Relaxed crystal structures

GdSc3O6 (R-3m), relaxed in r2SCAN:
{"group": "R-3m", "cell": {"a": 3.451, "c": 35.828}, "sites": [["Gd", "3a", 0, 0, 0], ["Sc", "3b", 0, 0, 0.5], ["Sc", "6c", 0, 0, 0.243], ["O", "6c", 0, 0, 0.1397], ["O", "6c", 0, 0, 0.3014], ["O", "6c", 0, 0, 0.4213]]}

GdSc3O6 (Ia-3), relaxed in r2SCAN:
{"group": "Ia-3", "cell": {"a": 10.084}, "sites": [["Gd", "8b", 0.25, 0.25, 0.25], ["Sc", "24d", 0.9713, 0, 0.25], ["O", "48e", 0.4005, 0.146, 0.3817]]}

GdSc3O6 (Ibca), relaxed in r2SCAN:
{"group": "Ibca", "cell": {"a": 10.133, "b": 10.091, "c": 10.041}, "sites": [["Sc", "8b", 0.25, 0.25, 0.25], ["Gd", "8c", 0.9681, 0, 0.25], ["Sc", "8d", 0.25, 0.9597, 0], ["Sc", "8e", 0, 0.25, 0.967], ["O", "16f", 0.3867, 0.1635, 0.3838], ["O", "16f", 0.3733, 0.3838, 0.1487], ["O", "16f", 0.1545, 0.3808, 0.3979]]}

GdSc3O6 (P21/m), relaxed in r2SCAN:
{"group": "P2_1/m", "cell": {"a": 8.68, "b": 3.202, "c": 8.824, "beta": 108.11}, "sites": [["Gd", "2e", 0.5591, 0.25, 0.1969], ["Sc", "2e", 0.9553, 0.25, 0.3312], ["Sc", "2e", 0.6678, 0.25, 0.5917], ["Sc", "2e", 0.1755, 0.25, 0.0087], ["O", "2e", 0.4244, 0.25, 0.5904], ["O", "2e", 0.2928, 0.25, 0.2576], ["O", "2e", 0.896, 0.25, 0.5565], ["O", "2e", 0.2171, 0.25, 0.7691], ["O", "2e", 0.9657, 0.25, 0.1017], ["O", "2e", 0.621, 0.25, 0.9565]]}

GdSc3O6 (P63/m), relaxed in r2SCAN:
{"group": "P6_3/m", "cell": {"a": 9.692, "c": 3.205}, "sites": [["Gd", "2d", "2/3", "1/3", 0.25], ["Sc", "6h", 1.0029, 0.346, 0.25], ["O", "6h", 0.1299, 0.5979, 0.25], ["O", "6h", 0.3428, 0.2115, 0.25]]}

GdSc3O6 (Pnma), relaxed in r2SCAN:
{"group": "Pnma", "cell": {"a": 9.455, "b": 9.307, "c": 11.168}, "sites": [["Gd", "8d", 0.757, 0.5607, 0.6546], ["Sc", "4c", 0.4129, 0.25, 0.0997], ["Sc", "8d", 0.4188, 0.5856, 0.1078], ["Sc", "4c", 0.4372, 0.25, 0.6301], ["Sc", "8d", 0.4298, 0.5871, 0.6058], ["O", "4c", 0.2085, 0.25, 0.1795], ["O", "8d", 0.2059, 0.5727, 0.1651], ["O", "4c", 0.1242, 0.25, 0.4684], ["O", "8d", 0.1218, 0.5763, 0.479], ["O", "4c", 0.5232, 0.25, 0.7896], ["O", "8d", 0.5234, 0.5826, 0.7834], ["O", "4c", 0.4144, 0.25, 0.4264], ["O", "8d", 0.4229, 0.5764, 0.4228]]}

GdSc3O6 (P21/c), relaxed in r2SCAN:
{"group": "P2_1/n", "cell": {"a": 11.123, "b": 9.478, "c": 9.342, "beta": 89.93}, "sites": [["Gd", "4e", 0.6511, 0.7578, 0.2717], ["Gd", "4e", 0.6561, 0.754, 0.9015], ["Sc", "4e", 0.1083, 0.4215, 0.2474], ["Sc", "4e", 0.1085, 0.4216, 0.5835], ["Sc", "4e", 0.0981, 0.4056, 0.9171], ["Sc", "4e", 0.6071, 0.4304, 0.2468], ["Sc", "4e", 0.6162, 0.4536, 0.5832], ["Sc", "4e", 0.6228, 0.4202, 0.9157], ["O", "4e", 0.1614, 0.2051, 0.2392], ["O", "4e", 0.1688, 0.2093, 0.5901], ["O", "4e", 0.1778, 0.2024, 0.9122], ["O", "4e", 0.4803, 0.1232, 0.2402], ["O", "4e", 0.4767, 0.1129, 0.5917], ["O", "4e", 0.4718, 0.1278, 0.9146], ["O", "4e", 0.7827, 0.526, 0.2473], ["O", "4e", 0.7937, 0.5035, 0.5856], ["O", "4e", 0.7783, 0.5444, 0.9196], ["O", "4e", 0.4231, 0.4222, 0.2404], ["O", "4e", 0.4286, 0.4218, 0.5918], ["O", "4e", 0.4264, 0.4128, 0.9158]]}

GdSc3O6 (Pcca), relaxed in r2SCAN:
{"group": "Pcca", "cell": {"a": 10.035, "b": 10.134, "c": 10.068}, "sites": [["Gd", "4d", 0.25, 0, 0.9726], ["Gd", "4c", 0, 0.9649, 0.25], ["Sc", "4e", 0.25, 0.5, 0.5406], ["Sc", "4c", 0, 0.4638, 0.25], ["Sc", "8f", 0.2499, 0.2626, 0.2566], ["Sc", "8f", 0.9635, 0.2627, -0.0019], ["O", "8f", 0.3889, 0.3873, 0.1575], ["O", "8f", 0.3837, 0.1678, 0.3959], ["O", "8f", 0.1516, 0.3995, 0.3857], ["O", "8f", 0.8931, 0.8652, 0.6463], ["O", "8f", 0.8815, 0.6507, 0.8865], ["O", "8f", 0.6612, 0.8716, 0.8725]]}

GdSc3O6 (P212121), relaxed in r2SCAN:
{"group": "P2_12_12_1", "cell": {"a": 9.453, "b": 9.34, "c": 11.133}, "sites": [["Gd", "4a", 0.7539, 0.2697, 0.4021], ["Gd", "4a", 0.758, 0.8988, 0.4072], ["Sc", "4a", 0.5805, 0.75, 0.6428], ["Sc", "4a", 0.5862, 0.4176, 0.6524], ["Sc", "4a", 0.5828, 0.0833, 0.6399], ["Sc", "4a", 0.427, 0.2508, 0.3563], ["Sc", "4a", 0.4569, 0.5814, 0.364], ["Sc", "4a", 0.4202, 0.9151, 0.3748], ["O", "4a", 0.7962, 0.7616, 0.5875], ["O", "4a", 0.7918, 0.409, 0.5797], ["O", "4a", 0.7943, 0.0861, 0.5729], ["O", "4a", 0.8777, 0.757, 0.2694], ["O", "4a", 0.8796, 0.4096, 0.2737], ["O", "4a", 0.876, 0.0849, 0.2774], ["O", "4a", 0.5253, 0.2523, 0.532], ["O", "4a", 0.5068, 0.583, 0.5437], ["O", "4a", 0.543, 0.9152, 0.5275], ["O", "4a", 0.5808, 0.7563, 0.3272], ["O", "4a", 0.5813, 0.4079, 0.3179], ["O", "4a", 0.582, 0.0854, 0.3261]]}

GdSc3O6 (P21/c), relaxed in r2SCAN:
{"group": "P2_1/n", "cell": {"a": 10.003, "b": 11.122, "c": 9.34, "beta": 108.53}, "sites": [["Gd", "4e", 0.7564, 0.6535, 0.8174], ["Gd", "4e", 0.7555, 0.6545, 0.1866], ["Sc", "4e", 0.419, 0.1085, 0.3896], ["Sc", "4e", 0.4222, 0.108, 0.7262], ["Sc", "4e", 0.4064, 0.098, 0.0517], ["Sc", "4e", 0.4524, 0.6161, 0.4016], ["Sc", "4e", 0.4319, 0.6068, 0.7301], ["Sc", "4e", 0.4211, 0.6232, 0.0571], ["O", "4e", 0.5039, 0.7937, 0.4162], ["O", "4e", 0.5279, 0.7823, 0.7619], ["O", "4e", 0.5453, 0.778, 0.0957], ["O", "4e", 0.7929, 0.8352, 0.3399], ["O", "4e", 0.7939, 0.8345, 0.6908], ["O", "4e", 0.7977, 0.823, 0.0169], ["O", "4e", 0.8851, 0.5225, 0.3698], ["O", "4e", 0.8793, 0.5211, 0.7188], ["O", "4e", 0.8723, 0.5285, 0.0405], ["O", "4e", 0.5793, 0.577, 0.2672], ["O", "4e", 0.577, 0.5711, 0.6176], ["O", "4e", 0.5876, 0.5734, 0.9465]]}

GdSc3O6 (Pc), relaxed in r2SCAN:
{"group": "Pc", "cell": {"a": 31.445, "b": 5.42, "c": 5.709, "beta": 92.4}, "sites": [["Sc", "2a", 0.997, 0.7455, 0.525], ["O", "2a", 0.0182, 0.4423, 0.3301], ["O", "2a", 0.9844, 0.0787, 0.6922], ["Sc", "2a", 0.0488, 0.7607, 0.0995], ["O", "2a", 0.0586, 0.8975, 0.4569], ["Sc", "2a", 0.1201, 0.7469, 0.5068], ["O", "2a", 0.106, 0.5986, 0.1457], ["O", "2a", 0.1432, 0.9521, 0.7876], ["Sc", "2a", 0.1708, 0.751, 0.0681], ["O", "2a", 0.1797, 0.5979, 0.4249], ["Sc", "2a", 0.2419, 0.7502, 0.4765], ["O", "2a", 0.2651, 0.4518, 0.2584], ["O", "2a", 0.2287, 0.0971, 0.6161], ["Sc", "2a", 0.2929, 0.7511, 0.0385], ["O", "2a", 0.3017, 0.9, 0.3967], ["Sc", "2a", 0.3639, 0.7485, 0.4478], ["O", "2a", 0.3508, 0.599, 0.0863], ["O", "2a", 0.3874, 0.9514, 0.73], ["Sc", "2a", 0.4154, 0.7505, 0.0097], ["O", "2a", 0.4233, 0.5992, 0.3677], ["Sc", "2a", 0.4846, 0.7533, 0.4186], ["O", "2a", 0.506, 0.4541, 0.1976], ["O", "2a", 0.4734, 0.0921, 0.5677], ["Gd", "2a", 0.5461, 0.7304, -0.0187], ["O", "2a", 0.55, 0.8672, 0.3773], ["Sc", "2a", 0.6115, 0.7513, 0.4437], ["O", "2a", 0.601, 0.4314, 0.2582], ["O", "2a", 0.6318, 0.0514, 0.6525], ["Gd", "2a", 0.6737, 0.7648, 0.8955], ["O", "2a", 0.6786, 0.6343, 0.5032], ["Sc", "2a", 0.7396, 0.7501, 0.4624], ["O", "2a", 0.76, 0.4487, 0.2627], ["O", "2a", 0.7285, 0.0712, 0.6409], ["Gd", "2a", 0.8018, 0.7338, 0.0392], ["O", "2a", 0.8066, 0.8668, 0.4335], ["Sc", "2a", 0.8676, 0.7507, 0.5017], ["O", "2a", 0.8564, 0.4303, 0.3172], ["O", "2a", 0.8877, 0.0515, 0.7107], ["Gd", "2a", 0.9294, 0.7652, 0.9535], ["O", "2a", 0.9351, 0.634, 0.5625]]}

GdSc3O6 (Pc), relaxed in r2SCAN:
{"group": "Pc", "cell": {"a": 7.865, "b": 21.767, "c": 5.684, "beta": 92.11}, "sites": [["O", "2a", 0.9456, 0.0248, 0.6508], ["O", "2a", 0.5963, 0.9871, 0.7955], ["Sc", "2a", 0.9852, 0.0616, 0.01], ["Sc", "2a", 0.485, 0.0593, 0.0066], ["Sc", "2a", 0.2014, 0.061, 0.5864], ["Sc", "2a", 0.7026, 0.0601, 0.5841], ["O", "2a", 0.2415, 0.0239, 0.9426], ["O", "2a", 0.7423, 0.0977, 0.9422], ["O", "2a", 0.0905, 0.1094, 0.2979], ["O", "2a", 0.0943, 0.1345, 0.8063], ["O", "2a", 0.4413, 0.144, 0.1433], ["O", "2a", 0.4449, 0.0953, 0.6495], ["Sc", "2a", 0.9877, 0.1803, 0.5157], ["Sc", "2a", 0.4893, 0.1821, 0.5175], ["Sc", "2a", 0.206, 0.1831, 0.0932], ["Sc", "2a", 0.6938, 0.1832, 0.0782], ["O", "2a", 0.2436, 0.2147, 0.4479], ["O", "2a", 0.7409, 0.1461, 0.4471], ["O", "2a", 0.9552, 0.2645, 0.6688], ["O", "2a", 0.93, 0.2242, 0.175], ["O", "2a", 0.5791, 0.2371, 0.7913], ["O", "2a", 0.5747, 0.2486, 0.2858], ["Sc", "2a", -0.0178, 0.3052, 0.0012], ["Sc", "2a", 0.4877, 0.3057, 0.0215], ["Gd", "2a", 0.2258, 0.313, 0.5665], ["Gd", "2a", 0.7549, 0.3119, 0.4627], ["O", "2a", 0.2381, 0.2727, 0.9683], ["O", "2a", 0.7387, 0.3412, 0.0536], ["O", "2a", 0.0362, 0.3578, 0.3131], ["O", "2a", 0.0496, 0.3849, 0.8108], ["O", "2a", 0.4081, 0.3617, 0.3033], ["O", "2a", 0.4229, 0.3815, 0.8052], ["Sc", "2a", -0.0128, 0.4383, 0.5114], ["Sc", "2a", 0.4788, 0.4362, 0.5089], ["Gd", "2a", 0.2375, 0.4302, 0.0647], ["Gd", "2a", 0.7302, 0.4411, 0.9543], ["O", "2a", 0.2315, 0.4686, 0.459], ["O", "2a", 0.7325, 0.4102, 0.5592], ["O", "2a", 0.9201, 0.486, 0.2059], ["O", "2a", 0.5404, 0.4851, 0.2034]]}

GdSc3O6 (Pc), relaxed in r2SCAN:
{"group": "Pc", "cell": {"a": 15.714, "b": 5.42, "c": 5.712, "beta": 92.41}, "sites": [["Sc", "2a", 0.994, 0.7462, 0.525], ["O", "2a", 0.0365, 0.4428, 0.3296], ["O", "2a", 0.9688, 0.0795, 0.6916], ["Sc", "2a", 0.0975, 0.7601, 0.0997], ["O", "2a", 0.1173, 0.898, 0.4569], ["Sc", "2a", 0.24, 0.7465, 0.5076], ["O", "2a", 0.2122, 0.5998, 0.1456], ["O", "2a", 0.2873, 0.9516, 0.7886], ["Sc", "2a", 0.3428, 0.752, 0.0689], ["O", "2a", 0.3585, 0.5974, 0.4256], ["Sc", "2a", 0.481, 0.7526, 0.4774], ["O", "2a", 0.5242, 0.4542, 0.2564], ["O", "2a", 0.4589, 0.092, 0.6264], ["Gd", "2a", 0.6041, 0.7308, 0.0402], ["O", "2a", 0.6119, 0.8667, 0.4364], ["Sc", "2a", 0.735, 0.7514, 0.5022], ["O", "2a", 0.7141, 0.4316, 0.3168], ["O", "2a", 0.7748, 0.0517, 0.7109], ["Gd", "2a", 0.8585, 0.7639, 0.9539], ["O", "2a", 0.8702, 0.6353, 0.5626]]}

GdSc3O6 (Pbca), relaxed in r2SCAN:
{"group": "Pbca", "cell": {"a": 5.81, "b": 15.746, "c": 10.755}, "sites": [["Gd", "8c", 0.2242, 0.2433, 0.1391], ["Sc", "8c", 0.1325, 0.5269, 0.135], ["Sc", "8c", 0.1965, 0.6188, 0.3905], ["Sc", "8c", 0.2278, 0.6252, 0.8709], ["O", "8c", 0.0024, 0.6679, 0.7292], ["O", "8c", 0.0193, 0.6463, 0.218], ["O", "8c", 0.0869, 0.0822, 0.531], ["O", "8c", 0.1283, 0.0988, 0.0431], ["O", "8c", 0.1628, 0.7457, 0.4377], ["O", "8c", 0.2203, 0.5003, 0.8034]]}
